Relaxed structures from a DFT study of these cases:
- an O vacancy with added H near the interface of amorphous HfO2 on amorphous InGa3Zn2O8
- an O vacancy near the interface of amorphous HfO2 on amorphous InGa3Zn2O8

They can include metastable forms and reference structures, such as a clean host or a free molecule. Learned potentials proposed many of the starting structures, and made any amorphous part.

A periodic cell (Ga30HHf40In10O159Zn20, charge +1), relaxed in r2SCAN:
260
Lattice="11 0 0 0 11 0 0 0 25.96" pbc="T T T"
O 6.263 8.435 -0.001
Ga 0.867 4.851 0.183
O 0.653 1.347 0.385
Ga 1.809 9.376 0.544
O 4.285 10.998 0.648
O 4.517 5.754 0.716
O 0.502 8.094 0.832
O 10.279 5.838 0.923
O 3.439 8.47 0.901
Zn 4.788 1.89 0.994
In 9.766 2.447 1.104
O 7.718 9.977 1.294
Zn 7.308 0.86 1.713
O 1.839 5.527 1.655
O 7.18 5.871 1.695
Zn 7.087 7.985 1.77
In 9.806 9.808 1.817
O 1.057 10.382 1.93
Ga 1.425 1.304 2.14
O 6.242 2.616 2.127
Zn 5.74 4.572 2.097
Ga 4.51 9.782 2.085
O 3.176 2.041 2.178
Ga 0.514 6.784 2.259
O 9.031 7.785 2.318
O 0.609 3.052 2.375
O 9.356 0.859 2.459
O 8.893 3.732 2.531
Ga 8.896 5.617 2.518
In 3.475 6.777 2.461
Zn 2.648 3.858 2.693
O 5.24 8.087 2.841
O 5.783 0.057 2.974
O 1.717 7.859 3.151
O 4.259 4.919 3.362
O 10.593 5.805 3.541
O 3.352 10.171 3.469
Zn 7.582 2.849 3.626
Zn 4.072 1.014 3.701
Ga 1.511 9.664 3.719
Ga 0.188 4.084 3.888
O 1.18 0.757 4.049
O 10.327 9.633 3.968
O 8.174 6.06 4.264
In 10.096 0.793 4.499
O 1.923 4.315 4.545
In 9.079 7.946 4.486
Ga 6.751 10.649 4.466
Ga 5.467 7.884 4.699
O 7.119 8.885 4.672
O 8.024 0.988 4.903
O 3.491 6.925 4.863
O 10.244 2.971 5.005
O 6.588 3.572 5.055
Ga 3.495 5.075 5.158
O 3.691 1.939 5.279
Ga 7.221 5.191 5.524
O 1.653 9.355 5.59
O 5.898 6.434 5.704
O 5.896 0.227 5.99
In 1.927 1.136 6.011
Ga 2.795 8.058 6.121
Zn 5.073 2.89 6.15
O 4.61 8.697 6.343
O 10.83 0.292 6.533
O 9.765 7.872 6.45
Ga 7.491 1.114 6.748
Zn 0.045 9.282 6.694
Ga 10.485 3.372 6.782
O 4.105 4.536 6.829
Ga 4.766 10.377 7.135
O 1.106 2.625 7.238
O 7.95 5.194 7.237
O 10.556 5.118 7.289
Zn 5.686 7.23 7.405
O 3.056 10.988 7.437
O 6.344 2.335 7.537
O 9.123 2.28 7.527
Ga 9.149 6.596 7.633
O 2.081 7.462 7.708
O 8.325 10.732 7.737
Ga 9.95 0.574 8.191
Zn 0.943 5.934 8.223
O 7.425 7.618 8.239
In 7.745 3.603 8.616
O 5.799 10.388 8.648
O 0.403 9.802 8.653
Ga 4.27 4.694 8.751
Ga 7.48 9.404 8.838
Zn 1.949 2.631 8.873
O 4.596 6.663 8.897
Ga 2.188 10.331 8.958
O 3.885 2.889 9.132
Zn 5.494 1.536 9.151
O 10.251 6.873 9.22
O 2.408 5.471 9.533
Ga 2.892 7.407 9.455
O 6.041 4.612 9.634
O 3.49 9.191 9.615
O 1.953 0.807 9.941
O 9.896 0.991 10.003
O 7.204 2.029 10.021
Ga 10.745 8.723 10.059
O 8.953 9.316 10.059
In 6.407 6.64 10.193
O 8.759 4.204 10.377
O 6.476 8.814 10.504
O 1.397 7.829 10.632
Ga 4.933 9.911 10.645
O 1.326 3.095 10.66
Ga 9.623 5.78 10.669
O 4.895 0.742 10.803
Ga 8.318 0.952 10.973
Zn 0.464 1.346 11.089
In 3.341 2.027 11.18
Ga 1.83 4.787 11.236
O 8.246 6.841 11.219
Zn 7.096 3.55 11.38
O 0.074 5.321 11.711
Ga 8.049 8.749 11.662
O 3.505 4.059 11.751
O 5.116 6.691 11.869
O 10.911 9.405 11.898
O 7.9 10.634 12.209
O 4.684 9.466 12.415
O 8.017 2.054 12.53
Ga 4.741 5.084 12.537
Ga 1.059 8.01 12.519
O 2.687 0.861 12.771
O 10.859 1.333 12.944
O 2.111 6.287 12.907
O 6.229 4.104 12.981
In 9.688 3.131 13.122
Zn 5.739 8.051 13.173
Zn 10.106 10.461 13.252
O 7.634 8.251 13.393
Zn 3.387 10.141 13.502
O 1.485 3.512 13.605
O 10.623 7.289 13.562
Hf 0.323 5.433 13.836
H 2.367 3.811 13.878
Hf 7.266 0.717 14.044
O 2.088 8.609 14.057
Hf 1.614 1.384 14.33
O 4.259 5.175 14.398
Zn 8.908 7.391 14.549
Hf 3.149 6.889 14.706
O 5.656 1.963 14.794
O 8.781 10.669 14.754
O 4.901 7.876 14.94
Hf 5.733 3.959 15.045
O 0.366 10.722 15.002
O 8.432 2.163 15.229
O 5.963 10.537 15.185
O 2.941 10.798 15.33
O 1.652 5.606 15.392
O 2.986 2.377 15.548
O 10.039 5.684 15.488
O 7.346 4.972 15.633
O 0.304 2.162 15.77
Hf 9.847 0.807 16.08
Hf 9.091 3.971 16.067
Hf 1.415 9.386 16.145
Hf 4.547 0.84 16.186
O 7.918 7.797 16.187
Hf 6.108 8.827 16.369
O 2.607 7.671 16.576
O 10.871 8.011 16.685
O 5.382 4 17.049
O 10.945 4.093 17.149
Hf 0.658 6.151 17.096
Hf 1.792 2.973 17.154
O 4.699 9.816 17.53
O 10.064 10.357 17.476
O 5.953 1.223 17.606
O 5.428 7.246 17.596
O 9.47 1.875 17.832
O 8.402 4.292 17.85
Hf 6.779 5.661 17.81
Hf 9.037 8.479 17.782
O 2.052 10.092 17.837
O 3.469 1.87 17.923
O 7.368 9.679 17.906
O 2.17 4.827 18.01
Hf 3.61 8.126 18.395
O 0.997 1.74 18.549
O 8.189 6.839 18.726
Hf 5.254 2.863 18.794
O 10.734 5.759 18.939
Hf 10.094 3.649 19.016
O 1.62 7.529 18.974
Hf 10.138 0.453 19.198
Hf 6.492 0.053 19.265
Hf 2.696 0.471 19.319
O 6.059 4.798 19.435
O 10.1 8.427 19.547
O 3.799 6.479 19.661
O 6.935 2.135 19.781
Hf 1.787 5.644 19.931
O 4.666 0.939 19.966
O 3.332 9.459 20.015
O 8.422 10.84 20.091
O 0.789 10.776 20.177
O 0.77 3.883 20.327
O 4.196 3.451 20.44
O 8.886 4.525 20.352
O 9.906 2.066 20.454
Hf 9.444 6.512 20.491
Hf 0.906 8.766 20.53
O 6.171 9.793 20.895
O 2.392 1.583 21.096
Hf 4.728 5.357 21.184
Hf 7.563 3.295 21.316
O 0.398 6.785 21.281
O 8.05 7.711 21.33
Hf 0.592 2.252 21.544
O 2.657 5.596 21.75
Hf 4.391 9.068 21.848
Hf 8.12 9.655 21.803
O 10.289 9.455 21.932
Hf 4.213 2.034 22.021
O 6.627 4.942 21.992
O 5.29 7.21 21.994
O 2.302 8.445 22.083
O 6.223 2.151 22.503
O 9.124 5.769 22.536
O 4.252 10.979 22.508
O 8.706 2.809 22.906
O 4.247 3.994 22.907
Hf 7.226 6.722 22.982
O 0.504 3.464 23.11
Hf 1.647 6.782 23.087
O 0.453 0.932 23.222
O 7.145 8.77 23.448
O 8.696 10.768 23.473
Hf 9.693 4.35 23.836
Hf 10.688 10.152 23.752
O 3.183 1.722 23.997
O 0.366 8.216 23.971
O 4.258 8.929 23.993
Hf 7.108 2.226 24.421
O 3.102 6.372 24.404
O 0.306 5.791 24.488
O 5.79 5.992 24.456
Hf 3.939 10.865 24.552
O 6.085 0.331 24.685
Hf 1.29 2.177 24.676
Hf 4.151 4.502 24.803
O 8.413 6.75 24.78
O 1.92 10.317 24.94
O 8.035 3.993 24.996
Hf 7.509 9.97 25.138
O 5.433 3.019 25.401
Hf 10.196 7.362 25.39
Hf 4.626 7.477 25.368
O 10.678 3.493 25.507
O 2.335 3.828 25.464
O 9.626 9.443 25.487
Zn 7.219 5.523 25.799
O 8.227 1.324 25.872

A periodic cell (Ga30HHf40In10O159Zn20, charge +1), relaxed in r2SCAN:
260
Lattice="11 0 0 0 11 0 0 0 25.96" pbc="T T T"
O 6.28 8.406 0.009
Ga 0.878 4.829 0.188
O 0.664 1.321 0.373
Ga 1.816 9.343 0.539
O 4.53 5.725 0.735
O 4.277 10.972 0.66
O 0.507 8.068 0.85
O 10.285 5.809 0.94
O 3.443 8.438 0.911
Zn 4.793 1.864 0.989
In 9.779 2.418 1.096
O 7.722 9.952 1.308
Zn 7.313 0.836 1.706
O 1.841 5.495 1.671
O 7.188 5.832 1.699
Zn 7.091 7.95 1.769
In 9.81 9.78 1.814
O 1.069 10.353 1.928
Ga 1.433 1.269 2.125
O 6.244 2.586 2.135
Zn 5.731 4.544 2.081
Ga 4.503 9.746 2.087
O 3.182 2.006 2.182
Ga 0.519 6.754 2.271
O 9.029 7.751 2.321
O 0.618 3.015 2.375
O 9.369 0.831 2.457
O 8.915 3.699 2.54
Ga 8.903 5.585 2.517
In 3.478 6.736 2.461
Zn 2.647 3.819 2.7
O 5.24 8.048 2.844
O 5.779 0.02 2.961
O 1.721 7.826 3.167
O 4.26 4.866 3.374
O 3.357 10.133 3.487
Zn 7.581 2.83 3.615
O 10.597 5.776 3.555
Zn 4.083 0.982 3.695
Ga 1.511 9.631 3.717
Ga 0.18 4.047 3.879
O 1.171 0.714 4.046
O 10.326 9.596 3.967
O 8.18 6.018 4.274
Ga 6.751 10.598 4.442
In 10.086 0.757 4.489
In 9.077 7.909 4.48
O 1.911 4.268 4.558
Ga 5.463 7.834 4.693
O 7.113 8.839 4.685
O 8.014 0.939 4.892
O 3.484 6.869 4.859
O 10.247 2.931 5.005
O 6.617 3.518 5.084
Ga 3.488 5.021 5.164
O 3.684 1.902 5.276
Ga 7.229 5.15 5.532
O 1.641 9.317 5.599
O 5.883 6.373 5.691
O 5.86 0.199 5.942
In 1.918 1.091 5.985
Zn 5.066 2.856 6.144
Ga 2.778 8.004 6.1
O 4.595 8.646 6.334
O 10.795 0.245 6.54
O 9.742 7.845 6.452
Ga 7.434 1.09 6.711
Zn 0.026 9.247 6.695
Ga 10.493 3.339 6.776
O 4.077 4.473 6.849
Ga 4.742 10.339 7.086
O 1.102 2.561 7.229
O 10.534 5.077 7.312
O 7.921 5.191 7.269
Zn 5.7 7.184 7.384
O 3.035 10.946 7.434
O 6.321 2.302 7.541
O 9.097 2.278 7.503
Ga 9.127 6.59 7.647
O 2.088 7.375 7.691
O 8.257 10.711 7.723
Ga 9.864 0.586 8.14
Zn 0.969 5.826 8.204
O 7.383 7.618 8.273
In 7.739 3.571 8.624
O 5.736 10.371 8.617
O 0.421 9.712 8.661
Zn 2.025 2.49 8.821
Ga 4.252 4.612 8.773
O 4.614 6.584 8.863
Ga 7.403 9.407 8.854
Ga 2.187 10.252 8.942
Zn 5.486 1.414 9.148
O 3.914 2.793 9.171
O 10.206 6.879 9.221
Ga 2.934 7.295 9.405
O 2.405 5.397 9.551
O 6.034 4.564 9.66
O 3.435 9.084 9.656
O 2.028 0.69 9.999
O 9.833 0.922 9.95
O 7.171 1.997 9.996
Ga 10.66 8.732 10.05
O 8.881 9.28 10.084
In 6.346 6.616 10.219
O 8.771 4.148 10.432
O 1.224 2.976 10.505
O 6.38 8.827 10.548
O 1.34 7.713 10.626
Ga 9.568 5.775 10.663
Ga 4.798 9.837 10.769
O 4.924 0.664 10.873
H 0.957 6.824 10.867
Ga 8.283 0.963 10.99
Zn 0.436 1.228 10.983
In 3.367 1.938 11.236
O 8.182 6.819 11.221
Zn 6.902 3.507 11.334
Ga 1.723 4.513 11.292
O 0.188 5.575 11.553
O 3.482 4.019 11.714
Ga 7.949 8.722 11.684
O 4.996 6.72 11.834
O 0.015 9.515 11.841
O 7.986 10.611 12.222
O 7.867 2.055 12.525
O 4.392 9.421 12.501
Ga 4.603 5.136 12.574
O 10.681 1.419 12.747
Ga 0.983 8.219 12.778
O 2.622 0.998 12.944
In 9.506 3.355 12.884
O 6.152 4.192 12.927
Zn 9.933 10.595 13.043
O 2.071 6.611 13.056
O 1.233 3.765 13.206
Zn 5.595 8.072 13.198
O 7.493 8.235 13.395
O 10.468 7.352 13.492
Zn 3.325 10.315 13.736
Hf 0.387 5.537 13.832
Hf 7.231 0.808 14.135
Hf 1.326 1.946 14.112
O 1.935 8.808 14.303
O 4.31 5.336 14.444
Zn 8.806 7.375 14.53
O 5.506 2.049 14.677
O 8.856 10.714 14.708
Hf 3.142 7.03 14.829
Hf 5.785 4.054 15.002
O 4.884 8.029 15.015
O 0.599 0.177 15.184
O 8.172 2.158 15.327
O 10.706 2.574 15.297
O 6.018 10.635 15.32
O 1.696 5.626 15.413
O 10.123 5.681 15.497
O 2.687 2.427 15.576
O 7.4 5.029 15.599
O 3.237 10.622 15.651
Hf 9.836 0.878 16.023
Hf 9.188 3.955 15.995
Hf 4.538 1.021 16.163
O 7.916 7.788 16.203
Hf 1.378 9.605 16.275
Hf 6.162 8.873 16.459
O 2.587 7.709 16.688
O 10.918 8.018 16.67
O 5.41 3.95 16.991
Hf 0.744 6.203 17.119
O 0.078 4.054 17.188
Hf 1.931 3.091 17.316
O 10.344 10.367 17.39
O 5.455 7.198 17.55
O 5.96 1.222 17.607
Hf 9.151 8.482 17.748
O 9.507 1.845 17.821
O 8.489 4.299 17.792
Hf 6.861 5.688 17.756
O 7.589 9.789 17.812
O 3.55 1.93 17.948
O 5.007 9.713 17.994
O 2.217 10.042 17.984
O 2.294 4.939 18.071
O 1.064 1.707 18.485
Hf 3.654 8.14 18.472
O 8.255 6.866 18.7
Hf 5.349 2.879 18.798
O 10.773 5.773 18.933
Hf 10.108 3.639 18.987
O 1.644 7.551 19.054
Hf 10.14 0.408 19.174
Hf 6.461 10.968 19.215
Hf 2.739 0.486 19.362
O 6.105 4.822 19.377
O 10.147 8.486 19.54
O 3.845 6.53 19.73
O 6.983 2.124 19.783
O 4.694 0.947 20.003
Hf 1.798 5.671 19.984
O 3.291 9.468 20.146
O 8.431 10.811 20.086
O 0.798 10.827 20.212
O 0.813 3.862 20.286
O 8.916 4.531 20.336
O 9.936 2.05 20.414
O 4.261 3.458 20.439
Hf 9.476 6.518 20.479
Hf 0.966 8.808 20.578
O 6.189 9.771 20.921
O 2.42 1.614 21.121
Hf 4.767 5.351 21.187
Hf 7.614 3.275 21.309
O 0.412 6.794 21.304
O 8.083 7.707 21.332
Hf 0.6 2.235 21.535
O 2.682 5.589 21.783
Hf 8.139 9.655 21.802
Hf 4.419 9.058 21.886
Hf 4.258 2.025 22.014
O 6.662 4.928 21.972
O 5.325 7.194 22.034
O 10.316 9.458 21.952
O 2.308 8.439 22.167
O 6.265 2.143 22.511
O 9.148 5.754 22.532
O 4.282 10.975 22.533
O 8.754 2.785 22.901
O 4.279 3.978 22.909
Hf 7.25 6.708 22.978
O 0.522 3.459 23.099
Hf 1.655 6.77 23.113
O 0.469 0.921 23.221
O 7.173 8.751 23.46
O 8.707 10.76 23.49
Hf 9.712 4.337 23.831
Hf 10.701 10.143 23.771
O 3.201 1.715 24.018
O 0.357 8.197 23.995
O 4.282 8.92 24.024
Hf 7.131 2.203 24.42
O 3.112 6.351 24.43
O 0.314 5.776 24.509
O 5.803 5.962 24.467
Hf 3.945 10.857 24.565
O 6.096 0.317 24.711
Hf 1.305 2.168 24.667
Hf 4.167 4.476 24.801
O 8.423 6.717 24.786
O 1.925 10.289 24.939
O 8.052 3.967 24.988
Hf 7.518 9.948 25.143
O 5.454 3 25.411
Hf 10.195 7.342 25.407
Hf 4.643 7.45 25.372
O 10.692 3.474 25.507
O 2.347 3.814 25.471
O 9.629 9.424 25.508
Zn 7.23 5.489 25.799
O 8.245 1.304 25.884

A periodic cell (Ga30HHf40In10O159Zn20, charge +1), relaxed in r2SCAN:
260
Lattice="11 0 0 0 11 0 0 0 25.96" pbc="T T T"
Ga 0.882 4.811 0.224
O 0.672 1.314 0.364
Ga 1.847 9.316 0.54
O 4.551 5.706 0.709
O 4.306 10.972 0.658
O 0.604 7.982 0.797
O 3.496 8.432 0.901
Zn 4.794 1.868 1.001
O 10.29 5.788 0.962
In 9.759 2.419 1.093
O 7.697 9.947 1.322
Zn 7.298 0.836 1.72
O 1.866 5.491 1.689
O 7.205 5.844 1.704
Zn 7.113 7.948 1.794
In 9.803 9.803 1.819
O 1.057 10.332 1.902
Ga 1.432 1.276 2.119
O 6.243 2.596 2.139
Zn 5.759 4.553 2.124
Ga 4.532 9.759 2.096
O 3.188 2.017 2.191
Ga 0.532 6.751 2.28
O 9.081 7.771 2.301
O 0.623 3.03 2.36
O 9.365 0.836 2.455
O 8.899 3.689 2.545
Ga 8.919 5.571 2.525
In 3.492 6.769 2.451
Zn 2.68 3.834 2.712
O 5.263 8.065 2.857
O 5.782 0.039 2.998
O 1.724 7.835 3.176
O 4.274 4.938 3.382
O 3.352 10.141 3.459
Zn 7.584 2.81 3.641
O 10.606 5.775 3.564
Zn 4.063 0.985 3.715
Ga 1.506 9.644 3.709
Ga 0.218 4.054 3.882
O 1.185 0.726 4.024
O 10.351 9.613 3.962
O 8.177 6.061 4.254
In 10.102 0.783 4.485
In 9.115 7.928 4.481
Ga 6.766 10.63 4.48
O 1.947 4.301 4.552
Ga 5.488 7.872 4.714
O 7.147 8.868 4.679
O 8.019 1 4.879
O 3.498 6.96 4.903
O 10.277 2.945 4.999
O 6.572 3.574 5.046
Ga 3.492 5.111 5.169
O 3.683 1.849 5.33
Ga 7.232 5.183 5.514
O 1.7 9.418 5.61
O 5.897 6.412 5.715
O 5.918 0.216 6.008
In 1.93 0.979 6.023
Zn 5.039 2.898 6.137
Ga 2.838 8.111 6.164
O 9.811 7.858 6.446
O 4.66 8.71 6.378
O 10.802 0.232 6.5
Ga 7.48 1.157 6.727
Zn 0.094 9.25 6.745
Ga 10.542 3.359 6.769
O 4.076 4.539 6.84
O 1.092 2.481 7.247
O 7.988 5.203 7.218
Ga 4.817 10.385 7.183
O 10.62 5.101 7.268
Zn 5.709 7.213 7.417
O 9.112 2.299 7.469
O 6.329 2.371 7.52
O 3.103 10.942 7.529
Ga 9.167 6.606 7.635
O 8.299 10.74 7.689
O 2.122 7.546 7.766
Ga 9.917 0.6 8.113
Zn 0.966 5.981 8.213
O 7.428 7.627 8.229
In 7.77 3.63 8.598
O 0.49 9.804 8.672
O 5.822 10.428 8.724
Zn 2.032 2.562 8.824
Ga 4.243 4.725 8.756
Ga 7.505 9.41 8.813
O 4.596 6.694 8.916
Ga 2.26 10.301 9.073
Zn 5.457 1.611 9.151
O 3.899 2.925 9.183
O 10.268 6.845 9.205
O 2.418 5.502 9.523
Ga 2.916 7.438 9.539
O 6.039 4.641 9.615
O 9.857 0.98 9.903
O 3.56 9.218 9.867
O 2.03 0.798 10.024
O 7.203 2.062 9.959
O 8.989 9.215 9.97
Ga 10.792 8.739 10.06
In 6.344 6.647 10.248
O 8.777 4.166 10.405
O 1.27 3.091 10.534
O 6.466 8.796 10.539
Ga 9.617 5.773 10.658
O 1.42 7.89 10.671
Ga 5.063 10.029 10.718
O 4.902 0.853 10.859
Ga 8.336 1.05 10.955
Zn 0.423 1.353 10.955
Ga 1.733 4.736 11.16
O 8.211 6.798 11.22
In 3.294 2.062 11.306
Zn 6.919 3.513 11.306
Ga 8.114 8.688 11.592
O 0.12 5.492 11.667
O 3.402 4.135 11.766
O 5.009 6.861 11.919
O 10.879 9.469 11.882
O 7.93 10.576 11.974
O 7.745 1.966 12.565
Ga 4.564 5.236 12.585
Ga 1.068 8.14 12.582
O 10.58 1.396 12.668
O 5.198 10.038 12.738
O 6.102 4.231 12.824
O 2.552 0.96 12.942
In 9.426 3.29 12.958
O 2.168 6.46 13.006
Zn 9.873 10.581 13.075
Zn 5.787 8.12 13.229
O 1.081 3.635 13.387
O 7.691 8.352 13.377
Hf 6.742 0.336 13.647
O 10.638 7.384 13.578
Zn 3.462 10.341 13.661
Hf 0.435 5.501 13.822
Hf 1.182 1.808 14.135
O 2.168 8.8 14.055
O 5.393 1.853 14.335
O 4.375 5.287 14.472
O 8.565 10.851 14.54
Zn 8.955 7.456 14.558
Hf 3.208 6.99 14.77
Hf 5.794 3.857 14.858
O 4.943 8.03 14.956
O 0.356 0.022 15.144
O 10.359 2.4 15.191
O 1.731 5.666 15.411
O 5.946 10.613 15.397
O 10.12 5.7 15.493
O 2.448 2.343 15.621
O 3.19 10.703 15.595
O 7.816 2.228 15.706
O 7.256 4.948 15.679
Hf 9.557 0.767 16.014
Hf 9.195 3.967 15.965
Hf 4.556 1.121 16.113
O 7.909 7.725 16.235
Hf 1.496 9.607 16.158
H 7.258 2.007 16.486
Hf 6.136 8.881 16.508
O 4.99 3.264 16.594
O 2.635 7.76 16.616
O 10.933 8.044 16.657
O 0.111 3.974 17.085
Hf 0.749 6.213 17.083
Hf 1.954 3.065 17.381
O 10.151 10.377 17.433
O 5.418 7.189 17.518
O 6.003 1.144 17.594
Hf 7.008 5.831 17.62
O 9.445 1.842 17.835
O 8.598 4.401 17.753
Hf 9.187 8.503 17.762
O 7.548 9.753 17.823
O 2.106 10.082 17.937
O 3.483 1.787 17.991
O 2.294 4.954 18.063
O 4.971 9.664 18.054
Hf 3.654 8.076 18.463
O 0.971 1.752 18.578
Hf 5.315 2.805 18.724
O 8.272 6.904 18.737
Hf 10.13 3.608 18.941
O 6.048 4.683 18.858
O 10.784 5.739 18.887
O 1.649 7.529 19.015
Hf 10.138 0.437 19.182
Hf 6.454 10.926 19.261
Hf 2.709 0.434 19.388
O 10.171 8.458 19.54
O 6.959 2.084 19.769
O 3.845 6.49 19.762
O 4.687 0.906 20.021
Hf 1.779 5.66 19.968
O 3.244 9.429 20.13
O 8.431 10.781 20.099
O 0.784 10.813 20.238
O 0.794 3.873 20.289
O 8.89 4.497 20.26
O 4.347 3.462 20.424
O 9.874 2.068 20.459
Hf 9.486 6.468 20.459
Hf 0.967 8.789 20.569
O 6.191 9.735 20.966
O 2.416 1.649 21.112
Hf 7.662 3.208 21.284
Hf 4.679 5.33 21.278
O 0.414 6.782 21.287
O 8.102 7.676 21.317
Hf 0.581 2.248 21.54
O 6.65 4.905 21.802
O 2.634 5.541 21.798
Hf 8.167 9.617 21.816
Hf 4.396 9.034 21.89
Hf 4.266 2.003 21.995
O 10.325 9.441 21.959
O 5.319 7.174 22.057
O 2.307 8.408 22.177
O 6.268 2.126 22.5
O 9.141 5.673 22.451
O 4.241 10.956 22.518
O 4.269 3.965 22.919
Hf 7.269 6.653 22.932
O 8.727 2.792 22.954
O 0.484 3.457 23.109
Hf 1.637 6.745 23.13
O 0.477 0.907 23.218
O 7.275 8.667 23.495
O 8.72 10.739 23.502
Hf 10.711 10.129 23.776
Hf 9.664 4.373 23.896
O 3.195 1.706 24.018
O 0.327 8.169 23.986
O 4.321 8.916 24.019
Hf 7.136 2.166 24.415
O 5.834 5.92 24.435
O 3.136 6.346 24.407
O 0.327 5.76 24.534
Hf 3.944 10.854 24.562
O 6.097 0.276 24.673
Hf 1.294 2.175 24.658
O 8.519 6.496 24.714
Hf 4.169 4.452 24.83
O 1.94 10.251 24.933
O 8.043 3.894 25.076
Hf 7.526 9.936 25.157
Hf 4.682 7.431 25.348
O 5.444 2.962 25.398
Hf 10.199 7.325 25.429
O 10.692 3.467 25.521
O 2.349 3.806 25.484
O 9.635 9.39 25.534
Zn 7.214 5.457 25.813
O 8.236 1.241 25.882
O 6.346 8.338 25.951
